Relaxed surfaces of Zr2CO (R-3m)

Miller indices refer to the conventional cell with roughly a = 3.3 Å, c = 16.2 Å. A slab's termination, or an adsorbate's site, needn't be the most stable one. Unless it was free, the lattice is the bulk crystal's, which may come from another functional.

A (10-14) slab (4 C, 4 O and 8 Zr atoms), relaxed in RPBE:
16
Lattice="3.306 0 0 0 6.6878 0 0 0 22.1908" pbc="T T F"
C 1.653 5.003 7.498
O 1.653 1.719 7.561
Zr 0 3.486 7.695
Zr 0 6.597 7.699
O 0 3.319 9.85
Zr 1.653 5.094 9.89
C 0 6.682 9.929
Zr 1.653 1.549 9.983
Zr 0 0.085 12.208
C 1.653 1.64 12.262
Zr 0 3.229 12.301
O 1.653 5.003 12.341
Zr 1.653 1.725 14.492
Zr 1.653 4.836 14.496
O 0 6.603 14.63
C 0 3.32 14.693

A (10-14) slab with N added as an adsorbate (8 C, 1 N, 8 O and 16 Zr atoms), relaxed in RPBE with the first 16 atoms held:
33
Lattice="6.612 0 0 0 6.6878 0 0 0 22.1908" pbc="T T F"
C 1.653 5.003 6.248
C 4.959 5.003 6.248
O 1.653 1.719 6.311
O 4.959 1.719 6.311
Zr 0 3.486 6.445
Zr 3.306 3.486 6.445
Zr 0 6.597 6.449
Zr 3.306 6.597 6.449
O 0 3.319 8.6
O 3.306 3.319 8.6
Zr 1.653 5.094 8.64
Zr 4.959 5.094 8.64
Zr 1.653 1.549 8.733
Zr 4.959 1.549 8.733
C 0 6.682 8.679
C 3.306 6.682 8.679
Zr 0 0.076 10.958
Zr 3.306 0.073 10.964
C 1.649 1.654 11.004
C 4.963 1.655 11.004
Zr 3.306 3.229 11.036
Zr 0 3.264 11.068
O 1.68 5.005 11.115
O 4.932 5.006 11.115
Zr 1.666 1.65 13.206
Zr 4.946 1.65 13.205
O 6.611 0.01 13.269
C 3.306 3.278 13.407
Zr 1.633 4.818 13.378
Zr 4.98 4.818 13.377
O 3.307 6.518 13.372
C 0 3.19 13.485
N 0 4.185 14.545
